Relaxed structures from a DFT study of these cases:
- the reaction Hf* + PMe3(g) → Hf(PMe3)* at a top Hf atom (originally bonded to already come out onto the surface, 6.3 Å from its site, and has 6 F) on fluorinated monoclinic HfO2(-111), with 18.3 F per nm²
- the reaction Hf(PMe3)* + 4 F* → Hf vacancy + HfF4(PMe3)(g) at a top Hf atom (originally bonded to already come out onto the surface, 6.3 Å from its site, and has 6 F) on fluorinated monoclinic HfO2(-111), with 18.3 F per nm²
- the reaction Hf* + 4 F* → Hf vacancy + HfF4(g) at a top Hf atom (originally bonded to already come out onto the surface, 6.3 Å from its site, and has 6 F) on fluorinated monoclinic HfO2(-111), with 18.3 F per nm²
- the reaction Hf* + 4 F* + PMe3(g) → Hf vacancy + HfF4(PMe3)(g) at a top Hf atom (originally bonded to already come out onto the surface, 6.3 Å from its site, and has 6 F) on fluorinated monoclinic HfO2(-111), with 18.3 F per nm²
- a top Hf atom (originally bonded to already come out onto the surface, 6.3 Å from its site, and has 6 F) carrying 1 PMe3 on fluorinated monoclinic HfO2(-111), with 18.3 F per nm²

They can include metastable forms and reference structures, such as a clean host or a free molecule. Learned potentials proposed many of the starting structures, and made any amorphous part.

A slab (C3F48H9Hf36O48P), relaxed in r2SCAN+rVV10 with the first 48 atoms held:
145
Lattice="11.8704 0 0 -4.9449 11.0328 0 0 0 30" pbc="T T F"
F 9.338 1.95 6.002
F 3.736 5.632 6
F -1.868 9.308 6
F 6.496 1.331 6.55
F 0.893 5.012 6.549
F 7.156 8.689 6.55
F 2.478 2.904 6.79
F 8.741 6.584 6.793
F 3.136 10.257 6.793
F -0.059 2.375 6.91
F 6.208 6.051 6.912
F 0.603 9.726 6.913
F 7.902 3.656 7.112
F 2.297 7.333 7.113
F -3.308 11.009 7.113
F 10.588 0.273 7.436
F 4.982 3.952 7.436
F -0.624 7.63 7.437
O 4.238 0.622 7.831
Hf 9.644 2.478 7.787
O -1.368 4.301 7.831
Hf 4.039 6.155 7.787
O 4.898 7.978 7.832
Hf -1.566 9.832 7.787
Hf 6.326 0.195 8.047
Hf 0.721 3.875 8.045
Hf 6.986 7.552 8.046
Hf 3.796 2.488 8.232
Hf -1.809 6.166 8.234
Hf 4.457 9.844 8.233
F 8.348 0.873 8.5
F 2.743 4.551 8.499
F -2.862 8.229 8.502
Hf 0.484 0.349 8.714
Hf 6.749 4.027 8.713
Hf 1.143 7.705 8.713
F 1.806 2.053 8.871
O 5.873 2.157 8.941
F 8.072 5.729 8.873
O 0.267 5.835 8.941
F 2.467 9.407 8.875
O 6.533 9.512 8.942
O -0.677 2.062 9.205
O 5.588 5.74 9.205
O -0.017 9.419 9.206
O 8.494 3.226 9.455
O 2.889 6.904 9.455
O -2.716 10.583 9.456
O 3.79 2.91 10.183
O -1.786 6.576 10.179
O 4.491 10.31 10.151
O 6.584 0.195 10.467
O 1.015 3.874 10.53
O 7.27 7.558 10.486
O 0.211 0.258 10.8
O 6.475 3.949 10.812
O 0.884 7.615 10.823
Hf 5.466 1.999 11.107
Hf -0.094 5.662 11.145
Hf 6.16 9.315 11.074
O 4.853 7.778 11.197
O 4.198 0.415 11.288
Hf -0.265 2.312 11.25
O -1.384 4.091 11.275
Hf 5.972 6.002 11.297
Hf 0.368 9.67 11.286
Hf 8.541 3.514 11.515
Hf 2.932 7.137 11.503
Hf -2.681 10.852 11.503
O 9.67 1.694 11.629
O 4.032 5.359 11.557
O -1.576 9.055 11.557
Hf 8.354 0.132 11.671
Hf -2.821 7.451 11.739
Hf 2.778 3.772 11.815
O 1.747 1.829 12.048
O 8.003 5.542 12.004
O 2.442 9.229 11.98
O 7.232 1.914 12.255
O -3.958 9.269 12.3
O 1.654 5.6 12.371
O 5.049 10.136 12.6
O 4.457 2.814 12.69
O -1.127 6.554 12.673
F -0.188 2.711 13.305
O 5.976 6.405 13.349
O 0.463 9.959 13.345
O 8.71 3.684 13.602
O 3.287 7.412 13.6
O -2.324 10.957 13.711
O -3.242 7.319 13.841
O 8.051 0.06 13.86
O 2.387 3.633 13.944
O 0.152 0.12 14.045
Hf 7.636 5.388 14.109
Hf 2.207 9.162 14.056
Hf 1.416 1.711 14.224
F 0.855 7.491 14.345
Hf 7.687 2.128 14.418
Hf -3.543 9.339 14.438
O 6.412 3.754 14.451
F 6.221 8.778 14.477
Hf 5.198 10.773 14.497
F 5.638 1.305 14.628
F 0 5.169 14.553
Hf 2.024 5.618 14.694
Hf -1.268 6.85 14.748
F 9.758 1.667 14.816
Hf 4.475 3.322 14.775
O 4.085 5.258 14.893
O -1.561 8.87 14.922
Hf 4.879 7.089 15.048
Hf -0.635 10.659 15.015
F 3.258 1.604 15.295
F 3.967 9.217 15.259
F 9.226 5.504 15.467
F 1.234 9.831 15.709
F 6.547 6.037 15.754
F 0.604 2.229 15.863
F 2.909 7.115 15.972
F 7.942 8.193 16.176
F -3.519 10.506 16.17
F 7.668 1.937 16.312
F 1.828 4.747 16.362
F -0.48 6.861 16.491
F 5.764 10.583 16.459
F 4.782 3.109 16.645
F 5.479 7.97 16.824
F -0.808 10.783 16.897
H 2.007 2.076 17.665
H -0.88 2.209 17.667
Hf 7.014 9.346 17.7
H 2.884 0.889 18.644
C 2.045 1.583 18.634
C -0.837 1.904 18.711
F -3.378 8.804 18.742
P 0.496 0.692 18.927
H 10.081 1.453 18.992
F 5.766 9.186 19.118
H -0.654 2.785 19.329
H 2.183 2.342 19.407
C 0.516 0.321 20.705
H -3.598 10.679 20.916
H 6.514 10.857 20.984
H 0.636 1.238 21.283

A slab (C3F48H9Hf36O48P), relaxed in r2SCAN+rVV10 with the first 48 atoms held:
145
Lattice="11.8704 0 0 -4.9449 11.0328 0 0 0 30" pbc="T T F"
F 9.338 1.95 6.002
F 3.736 5.632 6
F -1.868 9.308 6
F 6.496 1.331 6.55
F 0.893 5.012 6.549
F 7.156 8.689 6.55
F 2.478 2.904 6.79
F 8.741 6.584 6.793
F 3.136 10.257 6.793
F -0.059 2.375 6.91
F 6.208 6.051 6.912
F 0.603 9.726 6.913
F 7.902 3.656 7.112
F 2.297 7.333 7.113
F -3.308 11.009 7.113
F 10.588 0.273 7.436
F 4.982 3.952 7.436
F -0.624 7.63 7.437
O 4.238 0.622 7.831
Hf 9.644 2.478 7.787
O -1.368 4.301 7.831
Hf 4.039 6.155 7.787
O 4.898 7.978 7.832
Hf -1.566 9.832 7.787
Hf 6.326 0.195 8.047
Hf 0.721 3.875 8.045
Hf 6.986 7.552 8.046
Hf 3.796 2.488 8.232
Hf -1.809 6.166 8.234
Hf 4.457 9.844 8.233
F 8.348 0.873 8.5
F 2.743 4.551 8.499
F -2.862 8.229 8.502
Hf 0.484 0.349 8.714
Hf 6.749 4.027 8.713
Hf 1.143 7.705 8.713
F 1.806 2.053 8.871
O 5.873 2.157 8.941
F 8.072 5.729 8.873
O 0.267 5.835 8.941
F 2.467 9.407 8.875
O 6.533 9.512 8.942
O -0.677 2.062 9.205
O 5.588 5.74 9.205
O -0.017 9.419 9.206
O 8.494 3.226 9.455
O 2.889 6.904 9.455
O -2.716 10.583 9.456
O 3.787 2.895 10.177
O -1.814 6.575 10.175
O 4.48 10.277 10.177
O 6.599 0.196 10.467
O 0.966 3.809 10.466
O 7.285 7.561 10.511
O 0.226 0.261 10.811
O 6.486 3.932 10.806
O 0.853 7.637 10.807
Hf 5.501 1.965 11.047
Hf -0.1 5.641 11.083
Hf 6.158 9.321 11.106
Hf -0.297 2.291 11.249
O 4.889 7.766 11.24
O 4.199 0.432 11.277
O -1.387 4.069 11.339
Hf 5.966 5.983 11.295
Hf 0.367 9.671 11.316
Hf 8.529 3.491 11.529
O 4.039 5.349 11.511
Hf 2.911 7.131 11.505
Hf -2.669 10.837 11.515
O 9.629 1.688 11.575
O -1.584 9.043 11.568
Hf 8.361 0.1 11.729
Hf 2.723 3.832 11.755
Hf -2.857 7.46 11.753
O 7.998 5.533 12.043
O 2.414 9.222 11.986
O 1.737 1.837 12.108
O 1.656 5.588 12.114
O 7.21 1.888 12.299
O -3.967 9.287 12.369
O 4.518 2.917 12.614
O -1.179 6.502 12.633
O 5.133 10.222 12.653
F -0.275 2.443 13.358
O 5.88 6.11 13.39
O 0.445 10.025 13.372
O 3.417 7.474 13.527
O 8.685 3.625 13.636
O -2.274 10.984 13.652
O 2.43 3.654 13.883
O -3.237 7.297 13.884
O 3.102 11.021 13.909
F 0.798 7.488 14.01
Hf 2.153 9.064 14.072
Hf 1.455 1.658 14.2
Hf 7.672 5.361 14.154
F 0.097 4.978 14.266
O 0.211 0.053 14.449
F 6.122 8.624 14.431
Hf 7.709 2.04 14.475
Hf 4.526 3.249 14.516
F 5.598 1.319 14.572
Hf -1.114 6.765 14.596
Hf -3.51 9.311 14.569
Hf 5.177 10.605 14.649
O 6.448 3.705 14.69
F 9.741 1.532 14.949
Hf 4.728 6.889 14.967
O -1.481 8.709 14.996
Hf -0.668 10.589 15.135
F 3.326 1.783 15.339
O 3.982 5.027 15.28
F 9.395 5.48 15.434
F 3.82 9.129 15.351
Hf 1.785 5.02 15.492
F 0.944 2.914 15.715
F 6.643 6.133 15.738
F 1.103 9.534 15.743
F 2.6 6.919 15.815
F -2.644 10.639 15.989
F 0.154 6.28 16.197
F 7.713 8.601 16.306
F 7.571 1.796 16.354
F 5.687 10.247 16.565
F 5.101 7.665 16.803
F 4.696 0.251 16.853
F 2.093 4.542 17.278
H 5.01 5.049 17.973
Hf 6.409 8.816 18.155
H 2.882 6.944 18.548
F -4.247 10.217 18.586
F 7.718 7.519 18.745
H 6.431 4.942 19.025
C 5.359 5.141 19.004
F 5.053 9.706 19.194
H 4.835 4.403 19.615
P 5.056 6.842 19.583
C 3.244 6.996 19.575
H 2.973 7.97 19.983
H 2.766 6.204 20.156
C 5.492 6.787 21.347
H 6.564 6.611 21.444
H 5.257 7.75 21.801
H 4.946 5.999 21.869

A slab (C3F48H9Hf36O48P), relaxed in r2SCAN+rVV10 with the first 48 atoms held:
145
Lattice="11.8704 0 0 -4.9449 11.0328 0 0 0 30" pbc="T T F"
F 9.338 1.95 6.002
F 3.736 5.632 6
F -1.868 9.308 6
F 6.496 1.331 6.55
F 0.893 5.012 6.549
F 7.156 8.689 6.55
F 2.478 2.904 6.79
F 8.741 6.584 6.793
F 3.136 10.257 6.793
F -0.059 2.375 6.91
F 6.208 6.051 6.912
F 0.603 9.726 6.913
F 7.902 3.656 7.112
F 2.297 7.333 7.113
F -3.308 11.009 7.113
F 10.588 0.273 7.436
F 4.982 3.952 7.436
F -0.624 7.63 7.437
O 4.238 0.622 7.831
Hf 9.644 2.478 7.787
O -1.368 4.301 7.831
Hf 4.039 6.155 7.787
O 4.898 7.978 7.832
Hf -1.566 9.832 7.787
Hf 6.326 0.195 8.047
Hf 0.721 3.875 8.045
Hf 6.986 7.552 8.046
Hf 3.796 2.488 8.232
Hf -1.809 6.166 8.234
Hf 4.457 9.844 8.233
F 8.348 0.873 8.5
F 2.743 4.551 8.499
F -2.862 8.229 8.502
Hf 0.484 0.349 8.714
Hf 6.749 4.027 8.713
Hf 1.143 7.705 8.713
F 1.806 2.053 8.871
O 5.873 2.157 8.941
F 8.072 5.729 8.873
O 0.267 5.835 8.941
F 2.467 9.407 8.875
O 6.533 9.512 8.942
O -0.677 2.062 9.205
O 5.588 5.74 9.205
O -0.017 9.419 9.206
O 8.494 3.226 9.455
O 2.889 6.904 9.455
O -2.716 10.583 9.456
O 3.787 2.895 10.177
O -1.813 6.576 10.174
O 4.48 10.278 10.176
O 6.599 0.195 10.467
O 0.966 3.81 10.465
O 7.285 7.562 10.509
O 0.226 0.261 10.811
O 6.486 3.932 10.807
O 0.854 7.637 10.807
Hf 5.5 1.966 11.047
Hf -0.099 5.641 11.082
Hf 6.159 9.319 11.102
Hf -0.297 2.291 11.249
O 4.889 7.765 11.236
O 4.2 0.432 11.276
O -1.388 4.07 11.336
Hf 5.964 5.983 11.298
Hf 0.367 9.67 11.315
Hf 8.529 3.493 11.53
O 4.038 5.348 11.511
Hf 2.912 7.131 11.509
Hf -2.669 10.838 11.514
O 9.629 1.687 11.579
O -1.583 9.043 11.569
Hf 8.359 0.1 11.726
Hf 2.721 3.832 11.756
Hf -2.858 7.461 11.75
O 7.997 5.536 12.041
O 2.415 9.221 11.986
O 1.74 1.837 12.105
O 1.655 5.588 12.116
O 7.209 1.887 12.3
O -3.968 9.287 12.368
O 4.519 2.918 12.617
O -1.182 6.5 12.631
O 5.133 10.215 12.649
F -0.268 2.45 13.355
O 5.877 6.113 13.392
O 0.448 10.027 13.372
O 3.425 7.475 13.53
O 8.68 3.63 13.634
O -2.272 10.982 13.647
O 2.427 3.654 13.886
O -3.236 7.301 13.885
O 3.104 11.02 13.907
F 0.792 7.493 14.002
Hf 2.16 9.057 14.074
Hf 1.459 1.658 14.2
Hf 7.667 5.366 14.152
F 0.095 4.981 14.271
O 0.209 0.057 14.439
Hf 7.706 2.043 14.471
Hf 4.524 3.258 14.519
F 6.138 8.634 14.458
F 5.601 1.321 14.579
Hf -1.119 6.769 14.591
Hf -3.514 9.316 14.569
Hf 5.172 10.612 14.634
O 6.449 3.705 14.701
F 9.744 1.541 14.927
Hf 4.728 6.891 15
O -1.485 8.714 15.002
Hf -0.664 10.59 15.124
F 3.333 1.786 15.34
O 3.974 5.029 15.288
F 9.393 5.484 15.434
F 3.832 9.128 15.35
Hf 1.782 5.029 15.493
F 0.938 2.901 15.714
F 6.642 6.145 15.73
F 1.107 9.538 15.74
F 2.585 6.927 15.803
F -2.651 10.656 15.978
F 0.14 6.293 16.197
F 7.74 8.613 16.332
F 7.589 1.773 16.351
F 5.664 10.299 16.567
F 5.082 7.641 16.838
F 4.68 0.228 16.861
F 2.054 4.537 17.278
Hf 6.391 8.889 18.135
F -4.256 10.354 18.386
F 7.153 7.156 18.508
F 4.672 9.278 18.902
H -2.651 9.486 20.661
H -2.898 7.74 20.797
P 6.888 8.931 20.793
H 0.043 0.276 21.111
C -3.221 8.711 21.174
H 6.317 6.668 21.361
H 5.362 10.66 21.465
H 4.964 7.769 21.643
C 6.432 10.494 21.597
C 6.041 7.646 21.758
H -3.028 8.768 22.247
H 6.672 10.486 22.662
H 6.302 7.696 22.816

A molecule (C3F4H9HfP), relaxed in r2SCAN+rVV10:
18
C3F4H9HfP
Hf -1.857 -1.742 0.325
F -0.635 -2.771 -0.726
F -3.24 -3.038 0.559
F -1.396 -1.435 2.154
F -2.852 -0.377 -0.57
P 0.187 0.175 -0.031
C 1.815 -0.312 0.624
C 0.531 0.604 -1.766
C -0.131 1.786 0.756
H 2.137 -1.231 0.135
H 1.728 -0.506 1.693
H 2.562 0.466 0.458
H 1.325 1.349 -1.845
H -0.377 0.996 -2.226
H 0.827 -0.296 -2.306
H 0.688 2.486 0.581
H -0.258 1.642 1.829
H -1.055 2.204 0.356
